Relaxed structures: P6/mmm LaGa2(10-12) on P4/mmm Sr2Nb5O9(001)

1 cell of LaGa2(10-12) on 2 of Sr2Nb5O9(001), with [1-210] along [100]; the film is strained by −3.3% and −4.3% in the plane and +3.3% along its normal. The learned potential PET-MAD placed the film on the substrate, for up to three pairs of terminations. DFT then relaxed up to 6 Å on each side of the interface, with the rest of the substrate held and the rest of the film rigid, and the same atoms of each slab alone.

The interface (14 Ga, 7 La, 10 Nb, 18 O and 4 Sr atoms), relaxed in r2SCAN+rVV10:
53
Lattice="4.14 0 0 0 8.28 0 0 0 38.4" pbc="T T F"
O 2.045 2.054 7.032
O 2.045 6.194 7.032
Sr 0.017 0.004 7.369
Sr 0.017 4.144 7.369
Nb 2.071 2.069 8.981
O 4.137 2.071 8.979
O 2.075 4.136 8.979
Nb 2.071 6.209 8.981
O 4.137 6.211 8.979
O 2.075 8.276 8.979
O 2.061 2.063 10.935
O 2.061 6.204 10.935
Sr 0.005 0.003 11.164
Sr 0.005 4.143 11.164
O 4.138 2.062 12.869
O 2.069 4.145 12.861
O 4.138 6.223 12.886
O 2.069 8.278 12.886
Nb 2.068 2.072 13.036
Nb 2.068 6.208 13.039
Nb 4.139 2.063 15.017
Nb 2.069 4.145 14.999
O 4.139 4.142 15.002
Nb 4.139 6.218 15.045
Nb 2.068 8.274 15.04
O 4.138 8.279 15.025
O 2.069 0.018 17.146
O 4.139 1.983 17.096
Nb 2.068 2.153 17.078
O 2.069 4.129 17.099
O 4.138 6.321 17.124
Nb 2.068 6.134 17.16
La 4.139 0.083 18.745
Ga 4.138 4.95 19.677
Ga 2.068 6.23 20.053
La 2.068 3.108 20.782
Ga 2.068 0.05 21.29
Ga 4.138 0.971 22.141
La 4.138 6.202 22.717
Ga 4.139 3.085 23.29
Ga 2.069 4.072 24.013
La 2.067 0.938 24.674
Ga 2.066 6.089 25.33
Ga 4.136 7.111 25.995
La 0.003 3.95 26.578
Ga 4.134 0.91 27.262
Ga 2.064 1.805 28.158
La 2.072 7.024 28.47
Ga 2.067 4.022 29.082
Ga 4.137 5.079 29.736
La 4.139 2.048 30.597
Ga 4.139 7.237 30.86
Ga 2.069 0.113 31.413

The strained slab of P6/mmm LaGa2(10-12) alone (14 Ga and 7 La atoms), relaxed in r2SCAN+rVV10:
21
Lattice="4.14 0 0 0 8.28 0 0 0 25.6" pbc="T T F"
La 0.002 0.251 6.568
Ga 0.004 5.092 7.071
Ga 2.074 6.38 7.324
La 2.074 3.255 8.353
Ga 2.074 0.069 8.875
Ga 0.004 1.11 9.608
La 0.005 6.296 10.267
Ga 0.004 3.179 10.848
Ga 2.074 4.165 11.565
La 2.074 1.03 12.226
Ga 2.072 6.181 12.882
Ga 0.003 7.203 13.547
La 0.01 4.042 14.13
Ga 0 1.002 14.814
Ga 2.071 1.897 15.71
La 2.079 7.116 16.022
Ga 2.073 4.114 16.634
Ga 0.003 5.171 17.288
La 0.005 2.141 18.149
Ga 0.006 7.329 18.412
Ga 2.075 0.205 18.965

The interface (14 Ga, 7 La, 10 Nb, 18 O and 4 Sr atoms), relaxed in r2SCAN+rVV10:
53
Lattice="4.14 0 0 0 8.28 0 0 0 38.4" pbc="T T F"
O 2.045 2.054 7.006
O 2.045 6.194 7.006
Sr 0.017 0.004 7.343
Sr 0.017 4.144 7.343
Nb 2.071 2.069 8.955
O 4.137 2.071 8.953
O 2.075 4.136 8.953
Nb 2.071 6.209 8.955
O 4.137 6.211 8.953
O 2.075 8.276 8.953
O 2.061 2.063 10.909
O 2.061 6.204 10.909
Sr 0.005 0.003 11.138
Sr 0.005 4.143 11.138
O 2.068 4.133 12.836
O 4.137 6.204 12.832
O 2.069 0 12.853
O 4.137 2.081 12.856
Nb 2.067 2.07 13.01
Nb 2.067 6.202 13.008
Nb 2.068 0.019 14.995
O 4.138 0 14.962
Nb 4.138 2.074 15.011
Nb 2.068 4.149 14.983
O 4.138 4.141 15.026
Nb 4.138 6.211 14.975
Nb 2.068 1.952 17.023
O 4.138 2.128 17.111
O 2.068 4.117 17.093
O 4.138 6.161 17.061
Nb 2.067 6.281 17.06
O 2.068 8.265 17.1
La 4.137 4.192 18.57
Ga 2.067 6.09 19.939
Ga 4.136 7.092 20.767
Ga 4.135 2.323 21.07
Ga 2.065 3.721 21.144
La 2.065 0.543 22.163
Ga 2.064 5.62 22.815
Ga 4.134 6.718 23.508
La 4.134 3.611 23.974
Ga 4.134 0.518 24.706
Ga 2.065 1.541 25.371
La 2.066 6.69 26.024
Ga 2.059 3.56 26.668
Ga 4.129 4.573 27.333
La 0 1.441 27.914
Ga 4.13 6.615 28.627
Ga 2.061 7.681 29.329
La 2.063 4.493 29.85
Ga 2.064 1.37 30.887
Ga 4.134 2.67 31.074
La 4.131 7.538 31.597

The strained slab of P6/mmm LaGa2(10-12) alone (14 Ga and 7 La atoms), relaxed in r2SCAN+rVV10:
21
Lattice="4.14 0 0 0 8.28 0 0 0 25.6" pbc="T T F"
Ga 2.073 6.811 6.435
Ga 0.003 7.959 7.066
La 0.004 4.886 7.386
Ga 0.003 1.837 8.21
Ga 2.073 2.884 8.922
La 2.074 8.106 9.488
Ga 2.073 5.016 10.016
Ga 0.004 5.944 10.849
La 0.004 2.879 11.403
Ga 0.004 8.027 12.07
Ga 2.074 0.769 12.735
La 2.075 5.918 13.388
Ga 2.068 2.788 14.032
Ga 4.139 3.801 14.697
La 0.009 0.669 15.278
Ga 4.139 5.843 15.991
Ga 2.07 6.91 16.694
La 2.072 3.721 17.214
Ga 2.074 0.598 18.251
Ga 0.004 1.898 18.439
La 0 6.767 18.961

The interface (14 Ga, 7 La, 10 Nb, 18 O and 4 Sr atoms), relaxed in r2SCAN+rVV10:
53
Lattice="4.14 0 0 0 8.28 0 0 0 38.4" pbc="T T F"
O 2.065 0.002 6.761
O 0.001 2.073 6.763
O 2.065 4.143 6.761
O 0.001 6.213 6.763
Nb 2.075 2.077 6.882
Nb 2.075 6.217 6.882
Nb 0.001 2.069 8.821
Nb 2.073 4.134 8.822
Nb 0.001 6.209 8.821
Nb 2.073 8.274 8.822
O 0.001 4.139 8.945
O 0.001 8.279 8.945
Nb 2.072 2.071 10.861
Nb 2.072 6.21 10.861
O 2.07 0 11.011
O 0 2.07 11.011
O 2.07 4.14 11.011
O 0 6.21 11.011
Sr 0.007 4.132 12.738
Sr 0.011 8.262 12.767
O 2.058 2.14 12.907
O 2.074 6.166 12.966
O 0.002 2.036 14.83
O 2.085 8.264 14.792
Nb 2.088 2.037 14.857
Nb 2.086 6.197 14.913
O 2.088 4.15 14.974
O 0.011 6.196 14.951
Sr 0.03 3.911 16.627
Sr 0.037 0.087 16.667
O 2.032 2.011 16.753
O 2.066 6.427 16.911
La 2.082 6.013 19.222
Ga 2.081 2.341 19.602
Ga 0.01 3.676 19.954
La 0.01 0.567 21.131
Ga 0.01 5.638 21.592
Ga 2.08 6.679 22.346
La 2.082 3.571 22.951
Ga 2.08 0.431 23.639
Ga 0.01 1.478 24.256
La 0.01 6.592 24.958
Ga 0.009 3.463 25.614
Ga 2.079 4.486 26.279
La 2.086 1.324 26.862
Ga 2.076 6.564 27.546
Ga 0.007 7.459 28.442
La 0.015 4.399 28.754
Ga 0.009 1.396 29.366
Ga 2.079 2.453 30.02
La 2.081 7.703 30.881
Ga 2.082 4.611 31.144
Ga 0.011 5.768 31.697
